Relaxed structures: Im-3m Na(110) on P-62m Pd2Si(10-10)

11 cells of Na(110) on 6 of Pd2Si(10-10), with [1-13] along [0001]; the film is strained by +0.7% and −1.1% in the plane and +0.2% along its normal. The learned potential PET-MAD placed the film on the substrate, for up to three pairs of terminations. DFT then relaxed up to 6 Å on each side of the interface, with the rest of the substrate held and the rest of the film rigid, and the same atoms of each slab alone.

The interface (Na44Pd108Si54), relaxed in r2SCAN+rVV10:
206
Lattice="6.9835 0 0 0 19.3968 0 0 0 40.32" pbc="T T F"
Pd 3.489 4.78 6.956
Pd 6.98 4.78 6.956
Pd 3.489 11.245 6.956
Pd 6.98 11.245 6.956
Pd 3.489 17.711 6.956
Pd 6.98 17.711 6.956
Si 1.745 3.169 7.217
Si 5.237 3.169 7.217
Si 1.745 9.635 7.217
Si 5.237 9.635 7.217
Si 1.745 16.101 7.217
Si 5.237 16.101 7.217
Pd 1.743 0.768 7.431
Pd 5.235 0.768 7.431
Pd 1.743 7.233 7.431
Pd 5.235 7.233 7.431
Pd 1.743 13.699 7.431
Pd 5.235 13.699 7.431
Pd 3.49 2.493 8.919
Pd 6.982 2.493 8.919
Si 3.489 6.455 8.899
Si 6.981 6.455 8.899
Pd 3.49 8.958 8.919
Pd 6.982 8.958 8.919
Si 3.489 12.921 8.899
Si 6.981 12.921 8.899
Pd 3.49 15.424 8.919
Pd 6.982 15.424 8.919
Si 3.489 19.387 8.899
Si 6.981 19.387 8.899
Pd 1.744 4.771 9.086
Pd 5.236 4.771 9.086
Pd 1.744 11.237 9.086
Pd 5.236 11.237 9.086
Pd 1.744 17.703 9.086
Pd 5.236 17.703 9.086
Pd 1.744 0.859 10.433
Pd 5.236 0.859 10.433
Pd 1.744 7.324 10.433
Pd 5.236 7.324 10.433
Pd 1.744 13.79 10.433
Pd 5.236 13.79 10.433
Si 1.753 3.208 10.858
Si 5.245 3.208 10.858
Si 1.753 9.674 10.858
Si 5.245 9.674 10.858
Si 1.753 16.139 10.858
Si 5.245 16.139 10.858
Pd -0.001 5.247 11.225
Pd 3.491 5.247 11.225
Pd -0.001 11.713 11.225
Pd 3.491 11.713 11.225
Pd -0.001 18.179 11.225
Pd 3.491 18.179 11.225
Pd 0 1.961 12.349
Pd 3.492 1.961 12.349
Pd 0 8.427 12.349
Pd 3.492 8.427 12.349
Pd 0 14.892 12.349
Pd 3.492 14.892 12.349
Si 1.746 0 12.686
Si 5.238 0 12.686
Si 1.746 6.466 12.686
Si 5.238 6.466 12.686
Si 1.746 12.931 12.686
Si 5.238 12.931 12.686
Pd 1.746 4.089 13.069
Pd 5.238 4.089 13.069
Pd 1.746 10.555 13.069
Pd 5.238 10.555 13.069
Pd 1.746 17.02 13.069
Pd 5.238 17.02 13.069
Pd 1.746 1.52 14.552
Pd 5.238 1.52 14.552
Si 0 3.233 14.552
Si 3.492 3.233 14.552
Pd 0 5.777 14.552
Pd 3.492 5.777 14.552
Pd 1.746 7.986 14.552
Pd 5.238 7.986 14.552
Si 0 9.698 14.552
Si 3.492 9.698 14.552
Pd 0 12.242 14.552
Pd 3.492 12.242 14.552
Pd 1.746 14.452 14.552
Pd 5.238 14.452 14.552
Si 0 16.164 14.552
Si 3.492 16.164 14.552
Pd 0 18.708 14.552
Pd 3.492 18.708 14.552
Pd 1.746 4.089 16.035
Pd 5.238 4.089 16.035
Pd 1.746 10.555 16.035
Pd 5.238 10.555 16.035
Pd 1.746 17.02 16.035
Pd 5.238 17.02 16.035
Si 1.746 0 16.419
Si 5.238 0 16.419
Si 1.746 6.466 16.419
Si 5.238 6.466 16.419
Si 1.746 12.931 16.419
Si 5.238 12.931 16.419
Pd 0 1.961 16.755
Pd 3.492 1.961 16.755
Pd 0 8.427 16.755
Pd 3.492 8.427 16.755
Pd 0 14.892 16.755
Pd 3.492 14.892 16.755
Pd 3.487 5.352 17.841
Pd 6.976 18.242 17.845
Pd 0 5.288 17.86
Pd 0.008 11.751 17.881
Pd 3.48 11.754 17.869
Pd 3.504 18.249 17.868
Si 1.728 3.205 18.235
Si 5.247 3.203 18.234
Si 1.721 9.688 18.25
Si 5.255 9.675 18.236
Si 1.747 16.133 18.231
Si 5.242 16.149 18.246
Pd 1.701 0.875 18.718
Pd 5.278 0.874 18.723
Pd 1.698 7.348 18.709
Pd 5.282 7.346 18.712
Pd 1.759 13.795 18.706
Pd 5.223 13.793 18.69
Pd 1.744 4.758 20
Pd 5.223 4.763 19.991
Pd 5.228 11.216 20.008
Pd 1.731 17.702 19.986
Pd 5.273 17.699 20.04
Pd 3.488 2.522 20.111
Pd 3.483 8.983 20.123
Pd 1.744 11.221 20.055
Pd 6.98 15.437 20.121
Si 3.484 6.46 20.153
Si 0.007 12.885 20.198
Si 3.479 12.928 20.22
Pd 3.502 15.442 20.205
Si 3.492 19.36 20.162
Si 6.978 0.023 20.308
Pd 6.968 2.501 20.309
Si 0.004 6.457 20.254
Pd 0.006 8.978 20.3
Pd 5.277 13.703 21.627
Pd 1.838 0.79 21.702
Pd 5.117 0.761 21.728
Pd 1.804 7.249 21.689
Pd 5.186 7.221 21.681
Pd 1.702 13.701 21.714
Si 1.693 16.082 21.824
Si 1.782 3.179 21.94
Si 5.157 3.175 21.909
Si 5.136 9.598 21.917
Si 5.321 16.087 21.934
Si 1.849 9.661 21.982
Pd 6.96 4.787 22.128
Pd 3.475 4.849 22.169
Pd 6.921 11.189 22.203
Pd 3.525 11.366 22.197
Pd 3.489 17.633 22.157
Pd 0.071 17.794 22.211
Na 6.833 1.649 23.917
Na 0.106 8.299 23.922
Na 3.564 7.098 24.16
Na 3.511 2.944 24.44
Na 1.583 11.988 24.395
Na 5.357 13.908 24.391
Na 2.306 18.998 24.372
Na 2.03 15.555 24.587
Na 5.467 17.736 24.564
Na 4.771 10.59 24.703
Na 0.236 5.048 24.818
Na 2.512 9.451 27.325
Na 4.544 0.706 27.353
Na 1.314 2.413 27.424
Na 5.778 7.751 27.389
Na 5.122 4.207 27.526
Na 2.06 5.984 27.537
Na 6.488 11.335 27.537
Na 3.267 13.039 27.452
Na 0.053 14.81 27.506
Na 3.866 16.549 27.545
Na 0.708 18.302 27.465
Na 6.419 1.58 30.44
Na 3.245 3.343 30.44
Na 0.07 5.106 30.44
Na 3.879 6.87 30.44
Na 0.705 8.633 30.44
Na 4.514 10.396 30.44
Na 1.34 12.16 30.44
Na 5.149 13.923 30.44
Na 1.975 15.687 30.44
Na 5.784 17.45 30.44
Na 2.61 19.213 30.44
Na 4.514 0.702 33.402
Na 1.34 2.465 33.402
Na 5.149 4.229 33.402
Na 1.975 5.992 33.402
Na 5.784 7.756 33.402
Na 2.61 9.519 33.402
Na 6.419 11.282 33.402
Na 3.245 13.046 33.402
Na 0.07 14.809 33.402
Na 3.88 16.572 33.402
Na 0.705 18.335 33.402

The strained slab of Im-3m Na(110) alone (Na44), relaxed in r2SCAN+rVV10:
44
Lattice="6.9835 0 0 0 19.3968 0 0 0 22.4" pbc="T T F"
Na 6.387 1.576 6.84
Na 3.222 3.358 6.843
Na 0.065 5.102 6.835
Na 0.697 8.63 6.847
Na 4.525 10.417 6.834
Na 1.34 12.154 6.838
Na 5.116 13.94 6.824
Na 1.954 15.695 6.826
Na 3.868 6.88 6.85
Na 5.758 17.45 6.855
Na 2.612 19.212 6.851
Na 4.506 0.707 9.729
Na 1.316 2.46 9.7
Na 5.138 4.225 9.709
Na 1.966 6.011 9.715
Na 5.77 7.731 9.713
Na 2.62 9.531 9.699
Na 6.409 11.264 9.725
Na 3.233 13.054 9.715
Na 0.058 14.79 9.717
Na 3.848 16.569 9.719
Na 0.681 18.334 9.697
Na 6.402 1.586 12.712
Na 3.228 3.35 12.712
Na 0.054 5.113 12.712
Na 3.863 6.876 12.712
Na 0.689 8.639 12.712
Na 4.498 10.403 12.712
Na 1.324 12.166 12.712
Na 5.133 13.93 12.712
Na 1.958 15.693 12.712
Na 5.768 17.456 12.712
Na 2.593 19.22 12.712
Na 4.498 0.709 15.675
Na 1.324 2.472 15.675
Na 5.133 4.235 15.675
Na 1.959 5.998 15.675
Na 5.768 7.762 15.675
Na 2.593 9.525 15.675
Na 6.403 11.289 15.675
Na 3.228 13.052 15.675
Na 0.054 14.815 15.675
Na 3.863 16.579 15.675
Na 0.689 18.342 15.675

The interface (Na44Pd108Si54), relaxed in r2SCAN+rVV10:
206
Lattice="6.9835 0 0 0 19.3968 0 0 0 40.32" pbc="T T F"
Pd 1.746 1.715 7.057
Pd 5.237 1.715 7.057
Si 0.001 3.35 7.119
Si 3.493 3.35 7.119
Pd 1.746 8.18 7.057
Pd 5.237 8.18 7.057
Si 0.001 9.816 7.119
Si 3.493 9.816 7.119
Pd 1.746 14.646 7.057
Pd 5.237 14.646 7.057
Si 0.001 16.281 7.119
Si 3.493 16.281 7.119
Pd 0.002 5.903 7.382
Pd 3.494 5.903 7.382
Pd 0.002 12.369 7.382
Pd 3.494 12.369 7.382
Pd 0.002 18.834 7.382
Pd 3.494 18.834 7.382
Pd 1.746 4.128 8.558
Pd 5.238 4.128 8.558
Pd 1.746 10.594 8.558
Pd 5.238 10.594 8.558
Pd 1.746 17.06 8.558
Pd 5.238 17.06 8.558
Si 1.748 0.089 8.893
Si 5.239 0.089 8.893
Si 1.748 6.555 8.893
Si 5.239 6.555 8.893
Si 1.748 13.021 8.893
Si 5.239 13.021 8.893
Pd 0 2.016 9.307
Pd 3.491 2.016 9.307
Pd 0 8.481 9.307
Pd 3.491 8.481 9.307
Pd 0 14.947 9.307
Pd 3.491 14.947 9.307
Pd 0 5.158 10.488
Pd 3.492 5.158 10.488
Pd 0 11.624 10.488
Pd 3.492 11.624 10.488
Pd 0 18.089 10.488
Pd 3.492 18.089 10.488
Si 1.749 3.237 10.807
Si 5.241 3.237 10.807
Si 1.749 9.702 10.807
Si 5.241 9.702 10.807
Si 1.749 16.168 10.807
Si 5.241 16.168 10.807
Pd 1.746 0.843 11.163
Pd 5.237 0.843 11.163
Pd 1.746 7.308 11.163
Pd 5.237 7.308 11.163
Pd 1.746 13.774 11.163
Pd 5.237 13.774 11.163
Si 0 0 12.653
Si 3.492 0 12.653
Pd 0 2.544 12.653
Pd 3.492 2.544 12.653
Pd 1.746 4.753 12.653
Pd 5.238 4.753 12.653
Si 0 6.466 12.653
Si 3.492 6.466 12.653
Pd 0 9.009 12.653
Pd 3.492 9.009 12.653
Pd 1.746 11.219 12.653
Pd 5.238 11.219 12.653
Si 0 12.931 12.653
Si 3.492 12.931 12.653
Pd 0 15.475 12.653
Pd 3.492 15.475 12.653
Pd 1.746 17.684 12.653
Pd 5.238 17.684 12.653
Pd 1.746 0.856 14.136
Pd 5.238 0.856 14.136
Pd 1.746 7.322 14.136
Pd 5.238 7.322 14.136
Pd 1.746 13.787 14.136
Pd 5.238 13.787 14.136
Si 1.746 3.233 14.52
Si 5.238 3.233 14.52
Si 1.746 9.698 14.52
Si 5.238 9.698 14.52
Si 1.746 16.164 14.52
Si 5.238 16.164 14.52
Pd 0 5.194 14.856
Pd 3.492 5.194 14.856
Pd 0 11.659 14.856
Pd 3.492 11.659 14.856
Pd 0 18.125 14.856
Pd 3.492 18.125 14.856
Pd 0 1.961 16.049
Pd 3.492 1.961 16.049
Pd 0 8.427 16.049
Pd 3.492 8.427 16.049
Pd 0 14.892 16.049
Pd 3.492 14.892 16.049
Si 1.746 0 16.386
Si 5.238 0 16.386
Si 1.746 6.466 16.386
Si 5.238 6.466 16.386
Si 1.746 12.931 16.386
Si 5.238 12.931 16.386
Pd 1.746 4.089 16.77
Pd 5.238 4.089 16.77
Pd 1.746 10.555 16.77
Pd 5.238 10.555 16.77
Pd 1.746 17.02 16.77
Pd 5.238 17.02 16.77
Si 3.492 3.183 18.22
Pd 3.493 5.761 18.168
Pd 1.826 8 18.249
Pd 5.163 8 18.248
Si 0.003 9.67 18.208
Pd 0.005 12.217 18.178
Pd 5.326 14.449 18.248
Pd 1.655 14.456 18.248
Si 3.492 16.118 18.174
Pd 3.492 18.744 18.16
Pd 1.717 1.534 18.255
Pd 5.268 1.535 18.256
Si 0 3.294 18.28
Pd 0.001 5.803 18.306
Si 3.495 9.759 18.284
Pd 3.491 12.289 18.271
Si 6.98 16.196 18.271
Pd 6.982 18.707 18.267
Pd 1.834 4.09 19.739
Pd 5.147 4.092 19.744
Pd 1.734 10.577 19.741
Pd 5.264 10.582 19.736
Pd 1.797 17.024 19.683
Pd 5.18 17.024 19.684
Si 1.909 6.449 20.104
Si 5.075 6.451 20.108
Si 1.626 12.938 20.131
Si 1.699 19.365 20.101
Si 5.287 19.363 20.1
Si 5.336 12.938 20.155
Pd 0.003 8.357 20.28
Pd 3.493 14.813 20.254
Pd 0.004 2.075 20.443
Pd 3.492 1.742 20.466
Pd 3.506 8.392 20.613
Pd 6.963 14.874 20.627
Pd 0.015 11.688 21.745
Pd 3.475 5.086 21.805
Pd 6.973 17.63 21.751
Pd 3.493 18.046 21.756
Pd 0 4.604 21.912
Si 1.482 9.615 21.949
Si 5.524 9.58 21.928
Pd 3.52 11.017 21.94
Si 1.945 16.085 21.887
Si 5.01 16.067 21.891
Si 1.903 3.069 21.956
Si 5.093 3.064 21.952
Pd 1.473 0.682 22.301
Pd 5.518 0.688 22.297
Pd 1.466 7.193 22.268
Pd 5.551 7.155 22.278
Pd 2.063 13.719 22.298
Pd 4.863 13.686 22.33
Na 3.508 8.427 23.927
Na 6.947 14.83 23.964
Na 3.512 1.145 24.226
Na 0.039 2.368 24.276
Na 5.063 5.131 24.326
Na 5.419 11.621 24.299
Na 1.681 5.243 24.354
Na 1.994 11.768 24.357
Na 3.447 16.207 24.429
Na 6.926 18.357 24.445
Na 0.019 8.547 24.464
Na 4.467 13.649 27.079
Na 2.709 3.049 27.315
Na 3.364 6.6 27.341
Na 2.071 18.878 27.314
Na 5.807 1.19 27.388
Na 3.898 10.078 27.361
Na 1.319 15.304 27.36
Na 6.519 4.701 27.485
Na 0.589 11.773 27.479
Na 5.219 17.104 27.473
Na 0.136 8.195 27.628
Na 3.924 0.329 30.373
Na 0.75 2.093 30.373
Na 4.559 3.856 30.373
Na 1.385 5.619 30.373
Na 5.194 7.383 30.373
Na 2.019 9.146 30.373
Na 5.829 10.91 30.373
Na 2.654 12.673 30.373
Na 6.463 14.436 30.373
Na 3.289 16.2 30.373
Na 0.115 17.963 30.373
Na 5.829 1.215 33.335
Na 2.654 2.978 33.335
Na 6.464 4.742 33.335
Na 3.289 6.505 33.335
Na 0.115 8.268 33.335
Na 3.924 10.032 33.335
Na 0.75 11.795 33.335
Na 4.559 13.559 33.335
Na 1.385 15.322 33.335
Na 5.194 17.085 33.335
Na 2.02 18.849 33.335
